Relaxed structures from a DFT study of interstitial H at the Si core of the basal 90° Shockley partial in SiC (P63mc)

They can include metastable forms and reference structures, such as a clean host or a free molecule. Learned potentials proposed many of the starting structures, and made any amorphous part.

The host after the guest has left (448 C and 448 Si atoms), relaxed in r2SCAN:
896
Lattice="19.5304 -20.1947 -1.4829 17.7455 20.1947 1.5496 0 0 12.3107" pbc="T T T"
C 7.008 -2.982 -0.085
Si 5.331 -2.256 -0.099
C 19.111 -17.966 -0.006
Si 20.91 -17.343 -0.017
C 15.699 -15.416 0.016
C 20.989 -15.45 0.001
Si 17.471 -14.793 0.013
Si 22.781 -14.826 0.002
C 17.503 -12.903 0.023
C 22.816 -12.922 0.023
Si 15.74 -12.269 0.028
Si 21.044 -12.285 0.024
Si 26.389 -12.315 0.042
C 10.427 -10.418 0.027
C 15.736 -10.392 0.037
C 21.05 -10.392 0.036
C 26.396 -10.399 0.045
Si 13.961 -9.776 0.038
Si 19.271 -9.758 0.04
Si 24.615 -9.752 0.041
C 8.644 -7.955 0.004
C 13.937 -7.899 0.05
C 24.606 -7.839 0.048
Si 10.416 -7.359 0.037
C 31.789 -5.29 0.029
Si 6.931 -4.856 -0.033
C 33.702 -2.792 0.016
Si 31.916 -2.138 0.019
C 19.244 -7.863 0.052
C 29.965 -7.821 0.05
Si 15.692 -7.256 0.055
Si 21.016 -7.232 0.051
Si 26.387 -7.187 0.051
C 10.407 -5.51 0.059
C 15.638 -5.374 0.074
C 20.959 -5.342 0.061
C 26.363 -5.274 0.056
Si 12.134 -4.819 0.078
Si 17.386 -4.726 0.071
Si 22.727 -4.697 0.059
Si 28.151 -4.596 0.063
C 12.079 -2.934 0.122
C 17.271 -2.835 0.086
C 22.607 -2.806 0.066
C 28.108 -2.653 0.084
Si 15.477 -2.218 0.104
Si 20.784 -2.189 0.072
Si 26.182 -2.105 0.076
C 15.251 -0.333 0.13
C 20.563 -0.306 0.077
C 25.819 -0.248 0.067
Si 18.763 0.321 0.088
Si 10.316 -2.409 0.151
Si 13.425 0.279 0.183
Si 28.752 0.584 0.241
C 9.894 -0.575 0.448
C 8.306 -0.561 1.101
Si 7.886 -2.394 1.441
C 2.931 -0.319 1.428
Si 4.76 0.291 1.374
C 4.941 2.182 1.437
Si 6.781 2.767 1.44
Si 18.258 -17.326 1.538
C 23.661 -15.472 1.536
C 18.337 -15.436 1.547
Si 20.118 -14.809 1.544
Si 7.763 -7.354 1.537
C 7.775 -5.498 1.52
C 4.433 -2.878 1.452
Si 2.71 -2.215 1.461
C 34.885 -0.287 1.543
Si 36.694 0.338 1.533
C 6.822 4.675 1.494
C 12.203 9.782 1.548
Si 10.426 10.441 1.541
Si 15.773 10.41 1.549
C 15.794 12.315 1.534
C 21.097 12.28 1.534
Si 17.58 12.932 1.531
Si 22.869 12.883 1.534
Si 12.229 12.989 1.527
C 17.638 14.827 1.514
C 22.904 14.76 1.513
Si 14.08 15.497 1.516
Si 19.43 15.451 1.507
C 19.548 17.349 1.48
Si 17.805 17.996 1.49
Si 14.841 -14.766 1.558
C 14.862 -12.886 1.565
C 20.154 -12.911 1.56
C 25.489 -12.947 1.574
Si 13.094 -12.267 1.567
Si 18.386 -12.278 1.564
Si 23.713 -12.296 1.566
C 13.087 -10.402 1.574
C 18.387 -10.391 1.576
C 23.722 -10.392 1.578
Si 11.31 -9.807 1.569
Si 16.612 -9.761 1.579
Si 21.939 -9.755 1.578
Si 27.288 -9.749 1.587
C 11.298 -7.946 1.576
C 16.584 -7.873 1.592
C 21.921 -7.854 1.588
C 27.29 -7.823 1.589
Si 13.049 -7.297 1.59
Si 18.347 -7.241 1.593
Si 23.699 -7.214 1.589
Si 29.073 -7.173 1.592
C 13.014 -5.424 1.613
C 18.288 -5.355 1.606
C 23.652 -5.318 1.597
C 29.086 -5.244 1.59
Si 9.538 -4.92 1.599
Si 14.747 -4.751 1.617
Si 20.047 -4.714 1.603
Si 25.43 -4.655 1.598
Si 30.915 -4.659 1.583
C 14.646 -2.859 1.643
C 19.926 -2.822 1.612
C 25.325 -2.763 1.609
C 30.994 -2.759 1.574
Si 18.12 -2.201 1.623
Si 23.474 -2.161 1.607
Si 34.657 -2.185 1.555
Si 29.199 -2.06 1.586
C 17.915 -0.316 1.633
C 23.211 -0.285 1.602
C 29.699 -0.217 1.592
Si 21.417 0.334 1.609
Si 31.435 0.399 1.592
Si 26.673 0.532 1.583
C 10.51 2.085 1.643
C 15.937 2.203 1.629
C 21.253 2.226 1.599
C 31.607 2.284 1.569
C 26.44 2.391 1.595
Si 12.304 2.77 1.637
Si 17.702 2.836 1.612
Si 22.998 2.865 1.592
Si 33.374 2.895 1.566
Si 28.172 3.032 1.594
C 12.237 4.673 1.595
C 17.615 4.726 1.59
C 22.927 4.752 1.579
C 28.186 4.877 1.578
Si 8.629 5.287 1.557
Si 14.021 5.333 1.59
Si 19.381 5.362 1.583
Si 24.674 5.411 1.574
Si 29.952 5.459 1.577
C 8.636 7.219 1.551
C 13.991 7.242 1.57
C 19.339 7.256 1.569
C 24.647 7.287 1.568
C 29.957 7.325 1.577
Si 12.203 7.867 1.564
Si 17.558 7.879 1.567
Si 22.872 7.885 1.566
Si 28.179 7.918 1.574
C 17.548 9.772 1.552
C 22.856 9.759 1.556
Si 21.088 10.392 1.551
Si 26.395 10.375 1.564
C 9.553 -3.089 1.662
Si 12.863 -2.26 1.669
Si 16.104 0.309 1.658
C 12.574 -0.377 1.751
Si 10.704 0.185 1.885
Si 7.491 0.205 2.749
C 5.617 -0.362 2.884
Si 6.93 -4.856 3.045
C 7.007 -2.982 2.993
Si 5.329 -2.256 2.979
Si 2.076 0.321 2.978
C 7.686 2.104 2.968
C 2.246 2.213 2.998
Si 4.061 2.826 2.985
Si 5.933 5.332 3.034
C 20.284 14.806 3.05
Si 22.066 15.419 3.044
C 16.885 17.367 3.031
C 19.114 -17.967 3.073
Si 20.91 -17.343 3.061
C 20.989 -15.45 3.079
C 15.701 -15.417 3.092
Si 17.471 -14.794 3.089
Si 22.781 -14.826 3.08
C 17.503 -12.903 3.101
C 22.816 -12.922 3.101
Si 15.74 -12.269 3.105
Si 21.044 -12.285 3.101
Si 26.389 -12.315 3.12
C 10.427 -10.416 3.106
C 15.736 -10.392 3.115
C 21.05 -10.391 3.114
C 26.397 -10.399 3.123
Si 13.961 -9.776 3.116
Si 19.271 -9.758 3.117
Si 24.617 -9.749 3.119
C 8.644 -7.955 3.082
C 13.937 -7.898 3.128
C 19.245 -7.863 3.129
C 24.611 -7.833 3.126
C 29.969 -7.827 3.13
Si 10.416 -7.359 3.115
Si 15.692 -7.256 3.133
Si 21.017 -7.231 3.129
Si 26.394 -7.178 3.128
C 10.407 -5.51 3.137
C 20.96 -5.341 3.139
C 26.378 -5.259 3.132
C 31.808 -5.317 3.119
Si 17.386 -4.726 3.149
Si 22.729 -4.694 3.137
Si 28.174 -4.573 3.127
C 22.61 -2.802 3.145
C 33.739 -2.812 3.101
C 28.172 -2.598 3.123
Si 26.211 -2.067 3.134
Si 31.974 -2.147 3.107
C 32.291 -0.262 3.092
C 25.84 -0.229 3.138
Si 24.056 0.354 3.139
Si 34.062 0.354 3.094
Si 28.84 0.535 3.142
C 34.224 2.245 3.095
C 23.872 2.25 3.132
C 29.037 2.407 3.109
Si 9.546 2.692 3.135
Si 20.361 2.847 3.139
Si 25.58 2.952 3.131
Si 30.78 2.954 3.11
C 9.529 4.626 3.114
C 14.936 4.711 3.134
C 20.278 4.734 3.123
C 25.552 4.822 3.119
C 30.826 4.828 3.109
Si 11.321 5.298 3.125
Si 16.711 5.353 3.126
Si 22.036 5.374 3.118
Si 27.302 5.467 3.115
C 11.31 7.222 3.104
C 16.67 7.253 3.109
C 21.997 7.262 3.107
C 27.295 7.328 3.114
Si 9.53 7.866 3.09
Si 14.884 7.875 3.106
Si 20.221 7.879 3.105
Si 25.519 7.906 3.108
C 9.535 9.789 3.08
C 14.879 9.777 3.09
C 20.206 9.765 3.092
C 25.508 9.768 3.102
Si 13.101 10.422 3.083
Si 18.436 10.403 3.088
Si 23.735 10.38 3.094
C 13.118 12.339 3.069
C 18.453 12.3 3.072
C 23.735 12.255 3.078
Si 14.913 12.95 3.069
Si 20.231 12.916 3.069
C 14.965 14.848 3.054
Si 16.77 15.467 3.05
C 15.638 -5.374 3.151
Si 12.134 -4.819 3.156
C 12.079 -2.934 3.2
C 17.27 -2.835 3.163
Si 10.316 -2.409 3.229
Si 15.476 -2.218 3.182
Si 20.787 -2.188 3.15
C 15.251 -0.333 3.207
C 20.575 -0.305 3.153
Si 18.769 0.322 3.165
C 13.245 2.171 3.187
C 18.606 2.214 3.151
Si 15.02 2.819 3.165
Si 13.425 0.279 3.261
C 9.893 -0.575 3.526
C 8.306 -0.561 4.178
C 4.432 -2.877 4.531
Si 7.886 -2.394 4.518
Si 2.708 -2.215 4.54
C 2.928 -0.319 4.508
Si 4.759 0.291 4.452
C 4.94 2.182 4.515
Si 6.78 2.767 4.518
Si 18.256 -17.327 4.614
C 23.661 -15.472 4.614
C 18.336 -15.437 4.625
Si 14.839 -14.768 4.63
Si 20.117 -14.809 4.622
C 14.861 -12.888 4.641
C 20.154 -12.912 4.637
Si 13.093 -12.268 4.643
Si 18.386 -12.278 4.641
Si 23.714 -12.295 4.643
Si 11.31 -9.808 4.648
Si 7.763 -7.355 4.614
C 7.775 -5.498 4.598
C 31.011 -2.764 4.648
Si 34.672 -2.185 4.637
Si 29.224 -2.038 4.644
C 34.9 -0.289 4.63
C 29.738 -0.202 4.61
Si 36.694 0.336 4.616
Si 31.466 0.387 4.628
C 31.612 2.282 4.639
Si 33.376 2.892 4.635
Si 28.176 3.022 4.642
C 6.822 4.675 4.571
C 28.187 4.874 4.648
Si 8.629 5.287 4.635
Si 29.953 5.457 4.647
C 8.636 7.219 4.628
C 13.992 7.242 4.648
C 19.34 7.256 4.646
C 24.643 7.295 4.648
Si 12.204 7.866 4.641
Si 17.559 7.879 4.645
Si 22.87 7.888 4.645
C 12.205 9.781 4.625
C 17.548 9.772 4.63
C 22.854 9.762 4.634
Si 10.427 10.438 4.619
Si 15.773 10.41 4.626
Si 21.087 10.393 4.629
Si 26.394 10.375 4.642
C 15.794 12.314 4.611
C 21.095 12.281 4.612
Si 17.579 12.932 4.608
Si 22.868 12.883 4.612
Si 12.236 12.976 4.611
C 17.637 14.826 4.592
C 22.904 14.761 4.591
Si 14.094 15.486 4.597
Si 19.43 15.45 4.585
C 19.549 17.349 4.557
Si 17.806 17.995 4.567
C 18.008 19.893 4.552
C 25.489 -12.947 4.652
C 13.087 -10.403 4.652
C 18.387 -10.392 4.654
C 23.723 -10.391 4.654
Si 16.612 -9.761 4.656
Si 21.941 -9.754 4.655
Si 27.289 -9.748 4.664
C 11.298 -7.946 4.654
C 16.583 -7.873 4.67
C 21.923 -7.852 4.665
C 27.292 -7.821 4.665
Si 13.049 -7.297 4.668
Si 18.347 -7.241 4.67
Si 23.702 -7.21 4.666
Si 29.075 -7.171 4.666
C 13.014 -5.424 4.691
C 18.287 -5.355 4.684
C 23.659 -5.312 4.672
C 29.09 -5.237 4.662
Si 9.538 -4.92 4.677
Si 14.747 -4.751 4.694
Si 20.046 -4.714 4.68
Si 30.922 -4.66 4.658
Si 25.439 -4.643 4.67
C 9.553 -3.089 4.74
C 14.646 -2.859 4.72
C 19.924 -2.822 4.688
C 25.347 -2.747 4.675
Si 12.863 -2.26 4.747
Si 18.119 -2.201 4.7
Si 23.486 -2.156 4.679
C 17.916 -0.316 4.708
C 23.225 -0.281 4.686
Si 16.104 0.309 4.734
Si 21.425 0.335 4.689
Si 26.718 0.517 4.694
C 10.51 2.085 4.72
C 15.938 2.203 4.707
C 21.251 2.226 4.679
C 26.448 2.379 4.664
Si 12.304 2.77 4.714
Si 17.703 2.836 4.689
Si 22.993 2.866 4.669
C 12.237 4.673 4.672
C 17.616 4.726 4.667
C 22.925 4.754 4.659
Si 14.021 5.333 4.668
Si 19.383 5.362 4.66
Si 24.668 5.423 4.654
C 29.957 7.326 4.653
Si 28.18 7.922 4.652
C 12.574 -0.377 4.828
Si 10.704 0.185 4.963
Si 7.491 0.205 5.826
C 5.618 -0.362 5.961
C 7.686 2.104 6.046
Si 20.909 -17.343 6.139
Si 6.931 -4.856 6.123
C 7.007 -2.982 6.071
Si 5.329 -2.256 6.057
Si 2.076 0.321 6.059
Si 28.846 0.535 6.056
C 2.246 2.213 6.077
Si 4.06 2.826 6.064
Si 5.933 5.332 6.112
Si 20.23 12.916 6.148
C 14.971 14.843 6.138
C 20.283 14.806 6.128
Si 22.065 15.419 6.122
Si 16.774 15.465 6.131
C 16.895 17.363 6.114
C 19.11 -17.966 6.151
C 15.696 -15.417 6.169
C 20.989 -15.45 6.157
Si 17.47 -14.794 6.165
Si 22.781 -14.826 6.157
C 17.502 -12.903 6.178
C 22.816 -12.922 6.178
Si 15.739 -12.27 6.181
Si 21.044 -12.284 6.178
Si 26.389 -12.315 6.197
C 10.427 -10.419 6.184
C 15.735 -10.393 6.193
C 21.05 -10.391 6.191
C 26.397 -10.399 6.2
Si 13.961 -9.777 6.194
Si 19.271 -9.757 6.194
Si 24.617 -9.749 6.196
C 8.644 -7.956 6.159
C 13.937 -7.899 6.206
C 19.245 -7.863 6.206
C 24.61 -7.833 6.203
C 29.969 -7.827 6.206
Si 10.416 -7.359 6.192
Si 15.692 -7.257 6.211
Si 21.017 -7.231 6.206
Si 26.394 -7.179 6.204
C 10.407 -5.51 6.214
C 15.638 -5.374 6.229
C 20.959 -5.341 6.215
C 26.377 -5.26 6.205
C 31.807 -5.316 6.2
Si 12.134 -4.819 6.233
Si 17.386 -4.726 6.226
Si 22.728 -4.694 6.211
Si 28.173 -4.574 6.195
C 17.27 -2.835 6.24
C 22.608 -2.803 6.214
C 33.736 -2.811 6.181
C 28.17 -2.6 6.182
Si 20.785 -2.188 6.224
Si 26.213 -2.069 6.213
Si 31.97 -2.147 6.182
C 20.571 -0.305 6.228
C 32.279 -0.262 6.175
C 25.847 -0.224 6.246
Si 18.768 0.322 6.241
Si 24.055 0.358 6.23
Si 34.055 0.354 6.166
C 18.606 2.215 6.229
C 34.221 2.245 6.172
C 23.87 2.252 6.21
C 29.027 2.401 6.174
Si 9.546 2.692 6.212
Si 15.02 2.819 6.243
Si 20.361 2.847 6.217
Si 25.577 2.955 6.194
Si 30.776 2.951 6.17
C 9.529 4.627 6.191
C 14.936 4.711 6.211
C 20.278 4.735 6.202
C 25.551 4.824 6.192
C 30.823 4.824 6.182
Si 11.322 5.298 6.203
Si 16.711 5.353 6.204
Si 22.036 5.374 6.197
Si 27.302 5.465 6.184
C 11.311 7.222 6.182
C 16.671 7.253 6.186
C 21.997 7.262 6.186
C 27.296 7.326 6.189
Si 9.531 7.866 6.168
Si 14.885 7.874 6.184
Si 20.221 7.879 6.183
Si 25.519 7.905 6.188
C 9.535 9.787 6.157
C 14.88 9.775 6.168
C 20.205 9.765 6.17
C 25.508 9.768 6.181
Si 13.103 10.419 6.164
Si 18.436 10.403 6.167
Si 23.735 10.38 6.172
C 13.122 12.331 6.153
C 18.452 12.3 6.151
C 23.735 12.255 6.156
Si 14.915 12.946 6.15
C 12.079 -2.934 6.277
Si 10.316 -2.409 6.306
Si 15.476 -2.218 6.259
C 15.251 -0.333 6.284
Si 13.425 0.279 6.338
C 13.245 2.172 6.264
C 9.894 -0.575 6.604
C 8.306 -0.561 7.256
Si 4.76 0.291 7.53
C 4.433 -2.878 7.609
Si 7.886 -2.394 7.596
Si 2.71 -2.215 7.618
C 2.932 -0.319 7.586
C 29.658 -0.213 7.646
C 4.941 2.182 7.593
Si 6.781 2.767 7.595
C 6.822 4.675 7.649
C 19.549 17.349 7.639
Si 17.806 17.995 7.649
C 18.007 19.893 7.637
Si 18.259 -17.322 7.691
C 23.66 -15.472 7.691
C 18.335 -15.434 7.703
Si 14.836 -14.766 7.706
Si 20.118 -14.808 7.699
C 14.859 -12.888 7.719
C 20.154 -12.911 7.715
C 25.489 -12.947 7.729
Si 13.091 -12.27 7.721
Si 18.386 -12.277 7.718
Si 23.713 -12.296 7.72
C 13.086 -10.405 7.73
C 18.387 -10.391 7.73
C 23.722 -10.392 7.731
Si 11.31 -9.809 7.725
Si 16.612 -9.761 7.734
Si 21.939 -9.755 7.732
Si 27.288 -9.749 7.741
C 11.298 -7.947 7.732
C 16.584 -7.873 7.747
C 21.921 -7.854 7.742
C 27.29 -7.823 7.742
Si 7.763 -7.355 7.692
Si 13.049 -7.297 7.746
Si 18.347 -7.241 7.748
Si 23.698 -7.214 7.742
Si 29.073 -7.174 7.741
C 7.775 -5.498 7.676
C 23.652 -5.319 7.748
C 29.084 -5.244 7.734
Si 25.429 -4.656 7.742
Si 30.913 -4.658 7.734
C 25.323 -2.764 7.738
C 30.989 -2.757 7.723
Si 34.654 -2.184 7.72
Si 29.191 -2.064 7.709
C 34.878 -0.287 7.714
Si 36.69 0.338 7.698
Si 31.413 0.399 7.672
C 31.6 2.281 7.708
C 26.43 2.395 7.735
Si 22.995 2.867 7.749
Si 33.37 2.894 7.704
Si 28.167 3.025 7.701
C 17.615 4.726 7.745
C 22.926 4.753 7.738
C 28.184 4.871 7.719
Si 8.629 5.287 7.713
Si 14.022 5.333 7.746
Si 19.382 5.362 7.738
Si 24.673 5.412 7.736
Si 29.95 5.456 7.718
C 8.637 7.219 7.706
C 13.992 7.242 7.725
C 19.339 7.256 7.724
C 24.647 7.287 7.729
C 29.957 7.323 7.73
Si 12.204 7.866 7.72
Si 17.558 7.879 7.723
Si 22.872 7.885 7.724
Si 28.179 7.917 7.73
C 12.205 9.781 7.705
C 17.548 9.772 7.708
C 22.856 9.76 7.712
Si 10.427 10.438 7.696
Si 15.773 10.41 7.706
Si 21.088 10.392 7.706
Si 26.395 10.375 7.72
C 15.793 12.314 7.693
C 21.096 12.28 7.69
Si 17.579 12.932 7.689
Si 22.868 12.883 7.69
Si 12.236 12.976 7.69
C 17.637 14.826 7.674
C 22.904 14.76 7.669
Si 14.093 15.486 7.676
Si 19.43 15.45 7.664
C 13.014 -5.424 7.768
C 18.288 -5.355 7.761
Si 9.538 -4.92 7.754
Si 14.747 -4.751 7.772
Si 20.047 -4.714 7.757
C 9.553 -3.089 7.817
C 14.646 -2.859 7.798
C 19.926 -2.822 7.764
Si 12.863 -2.26 7.825
Si 18.119 -2.201 7.777
Si 23.47 -2.161 7.751
C 17.914 -0.316 7.785
C 23.204 -0.284 7.764
Si 16.103 0.309 7.811
Si 21.412 0.334 7.766
Si 26.618 0.539 7.822
C 10.51 2.085 7.798
C 15.937 2.203 7.784
C 21.252 2.226 7.758
Si 12.304 2.77 7.792
Si 17.702 2.836 7.767
C 12.237 4.673 7.75
C 12.574 -0.377 7.905
Si 10.704 0.185 8.04
Si 7.492 0.205 8.904
C 5.619 -0.362 9.039
Si 28.723 0.575 9.024
C 7.008 -2.982 9.149
Si 5.331 -2.256 9.134
Si 2.078 0.322 9.135
C 7.686 2.104 9.123
Si 4.061 2.826 9.141
C 19.109 -17.965 9.227
Si 20.91 -17.342 9.216
C 15.699 -15.4 9.248
C 20.988 -15.449 9.234
Si 17.476 -14.786 9.245
Si 22.781 -14.826 9.234
C 8.645 -7.956 9.237
Si 6.931 -4.856 9.2
C 28.104 -2.653 9.227
Si 34.055 0.374 9.245
C 2.246 2.213 9.155
C 29.018 2.393 9.237
Si 30.766 2.957 9.228
Si 5.934 5.332 9.19
Si 9.531 7.866 9.246
C 9.535 9.789 9.235
C 14.878 9.777 9.247
C 20.206 9.765 9.248
Si 13.1 10.423 9.244
Si 18.436 10.403 9.244
Si 23.737 10.379 9.249
C 13.118 12.34 9.236
C 18.453 12.3 9.229
C 23.736 12.254 9.233
Si 20.231 12.916 9.226
Si 14.912 12.95 9.231
C 14.964 14.85 9.222
C 20.284 14.806 9.207
Si 22.066 15.419 9.2
Si 16.77 15.467 9.211
C 16.883 17.368 9.196
C 17.504 -12.899 9.256
C 22.816 -12.922 9.255
Si 15.738 -12.27 9.26
Si 21.044 -12.285 9.256
Si 26.389 -12.315 9.275
C 10.428 -10.42 9.261
C 15.735 -10.393 9.27
C 21.05 -10.391 9.269
C 26.396 -10.399 9.278
Si 13.961 -9.777 9.271
Si 19.271 -9.758 9.272
Si 24.615 -9.752 9.274
C 13.937 -7.899 9.283
C 19.244 -7.863 9.284
C 24.605 -7.839 9.28
C 29.965 -7.821 9.286
Si 10.416 -7.359 9.27
Si 15.692 -7.256 9.288
Si 21.016 -7.232 9.284
Si 26.387 -7.187 9.281
C 10.407 -5.51 9.292
C 15.638 -5.374 9.306
C 20.959 -5.342 9.293
C 26.362 -5.274 9.281
C 31.789 -5.288 9.289
Si 12.134 -4.819 9.311
Si 17.386 -4.726 9.304
Si 22.727 -4.697 9.29
Si 28.15 -4.597 9.261
C 17.271 -2.835 9.318
C 22.607 -2.805 9.294
C 33.698 -2.79 9.266
Si 15.477 -2.218 9.337
Si 20.783 -2.189 9.303
Si 26.177 -2.107 9.27
Si 31.91 -2.138 9.272
C 20.563 -0.306 9.306
C 25.791 -0.251 9.313
C 32.187 -0.241 9.256
Si 18.763 0.321 9.319
Si 24.018 0.356 9.308
C 13.244 2.171 9.342
C 18.604 2.214 9.307
C 23.874 2.25 9.293
C 34.211 2.256 9.25
Si 9.546 2.692 9.29
Si 15.019 2.819 9.32
Si 20.359 2.847 9.295
Si 25.591 2.935 9.288
C 9.529 4.626 9.269
C 14.935 4.711 9.289
C 20.277 4.735 9.279
C 25.557 4.805 9.282
C 30.817 4.821 9.258
Si 11.322 5.298 9.28
Si 16.71 5.353 9.281
Si 22.035 5.374 9.275
Si 27.307 5.451 9.268
C 11.31 7.222 9.26
C 16.67 7.253 9.264
C 21.996 7.262 9.264
C 27.298 7.315 9.269
Si 14.884 7.875 9.262
Si 20.22 7.879 9.261
Si 25.521 7.902 9.266
C 25.51 9.765 9.259
C 12.079 -2.934 9.355
Si 10.316 -2.409 9.384
C 15.251 -0.333 9.362
Si 13.425 0.279 9.416
C 9.894 -0.575 9.681
C 8.307 -0.561 10.334
Si 4.761 0.291 10.607
C 4.433 -2.878 10.686
Si 7.887 -2.394 10.674
Si 2.711 -2.215 10.695
C 2.932 -0.319 10.662
C 4.941 2.182 10.67
Si 6.781 2.767 10.673
C 6.822 4.675 10.727
C 22.904 14.76 10.746
Si 19.43 15.451 10.742
C 19.548 17.349 10.715
Si 17.805 17.997 10.726
C 18.009 19.893 10.712
Si 18.261 -17.321 10.771
C 23.66 -15.472 10.769
C 18.336 -15.434 10.78
Si 14.839 -14.764 10.794
Si 20.118 -14.807 10.777
C 14.86 -12.887 10.798
C 20.154 -12.911 10.793
C 25.489 -12.947 10.807
Si 13.091 -12.269 10.799
Si 18.387 -12.277 10.798
Si 23.713 -12.296 10.799
C 13.087 -10.405 10.806
C 18.387 -10.391 10.809
C 23.722 -10.393 10.81
Si 11.31 -9.808 10.802
Si 16.612 -9.761 10.812
Si 21.939 -9.756 10.81
Si 27.287 -9.749 10.82
C 11.298 -7.947 10.809
C 16.583 -7.873 10.825
C 21.92 -7.855 10.821
C 27.286 -7.824 10.821
Si 7.763 -7.355 10.77
Si 13.049 -7.297 10.823
Si 18.347 -7.241 10.826
Si 23.697 -7.216 10.821
Si 29.067 -7.169 10.822
C 7.775 -5.498 10.753
C 13.014 -5.424 10.846
C 18.288 -5.355 10.839
C 23.651 -5.32 10.828
C 29.061 -5.233 10.818
Si 9.538 -4.92 10.832
Si 14.747 -4.751 10.85
Si 20.046 -4.714 10.835
Si 25.43 -4.661 10.826
Si 30.866 -4.612 10.814
C 19.925 -2.823 10.844
C 25.33 -2.765 10.83
C 30.874 -2.646 10.805
Si 23.468 -2.164 10.835
Si 34.653 -2.18 10.792
Si 28.936 -2.038 10.808
C 23.19 -0.288 10.842
C 34.876 -0.281 10.781
C 28.558 -0.173 10.791
Si 21.403 0.332 10.845
Si 36.692 0.339 10.769
Si 26.622 0.398 10.837
Si 31.638 0.535 10.797
C 21.249 2.225 10.835
C 26.483 2.289 10.819
C 31.6 2.342 10.796
Si 17.701 2.836 10.845
Si 22.992 2.868 10.828
Si 33.398 2.928 10.791
Si 28.189 2.983 10.803
C 12.237 4.673 10.828
C 17.615 4.726 10.823
C 22.925 4.753 10.815
C 28.187 4.84 10.804
Si 8.629 5.287 10.79
Si 14.021 5.333 10.823
Si 19.381 5.362 10.816
Si 24.671 5.415 10.812
Si 29.949 5.446 10.803
C 8.636 7.219 10.784
C 13.991 7.242 10.803
C 19.339 7.256 10.802
C 24.645 7.288 10.804
C 29.955 7.315 10.809
Si 12.203 7.867 10.797
Si 17.558 7.879 10.8
Si 22.871 7.885 10.801
Si 28.179 7.916 10.808
C 12.203 9.782 10.783
C 17.548 9.772 10.786
C 22.856 9.76 10.79
Si 10.426 10.441 10.775
Si 15.773 10.411 10.783
Si 21.088 10.392 10.784
Si 26.395 10.374 10.797
C 15.794 12.315 10.77
C 21.097 12.28 10.767
Si 17.58 12.932 10.766
Si 22.869 12.882 10.768
Si 12.228 12.99 10.774
C 17.637 14.827 10.751
Si 14.079 15.499 10.757
C 9.553 -3.089 10.895
C 14.646 -2.859 10.876
Si 12.863 -2.26 10.902
Si 18.119 -2.201 10.856
C 17.913 -0.316 10.864
Si 16.103 0.309 10.89
C 10.51 2.085 10.876
C 15.937 2.203 10.862
Si 12.304 2.77 10.869
C 12.574 -0.377 10.983
Si 10.704 0.185 11.118
Si 7.492 0.205 11.982
C 5.619 -0.362 12.117
Si 2.078 0.322 12.211
C 7.686 2.104 12.201
C 2.246 2.213 12.231
Si 4.061 2.826 12.218
C 32.211 -0.243 12.325
Si 34.064 0.373 12.324
C 34.215 2.256 12.326
C 9.529 4.626 12.347
C 25.559 4.802 12.341
C 30.82 4.826 12.346
Si 5.933 5.332 12.267
Si 27.308 5.452 12.344
C 11.31 7.222 12.338
C 16.67 7.253 12.342
C 21.996 7.261 12.341
C 27.298 7.316 12.344
Si 9.53 7.866 12.323
Si 14.884 7.875 12.339
Si 20.22 7.879 12.338
Si 25.522 7.902 12.341
C 9.534 9.789 12.313
C 14.878 9.777 12.324
C 20.206 9.765 12.325
C 25.51 9.765 12.336
Si 13.1 10.422 12.319
Si 18.436 10.403 12.322
Si 23.737 10.379 12.327
C 13.119 12.338 12.308
C 18.454 12.3 12.306
C 23.736 12.254 12.311
Si 20.231 12.915 12.303
Si 14.912 12.952 12.305
C 20.285 14.806 12.284
C 14.963 14.853 12.293
Si 22.067 15.419 12.277
Si 16.769 15.468 12.286
C 16.881 17.37 12.268
Si 24.035 0.355 12.372
C 13.244 2.171 12.42
C 18.604 2.214 12.385
C 23.878 2.248 12.361
C 29.025 2.405 12.362
Si 9.546 2.692 12.368
Si 15.019 2.819 12.398
Si 20.359 2.847 12.373
Si 25.597 2.929 12.355
Si 30.771 2.963 12.366
C 14.935 4.711 12.367
C 20.277 4.735 12.357
Si 11.321 5.298 12.358
Si 16.71 5.353 12.359
Si 22.035 5.374 12.352
C 18.009 19.894 13.785
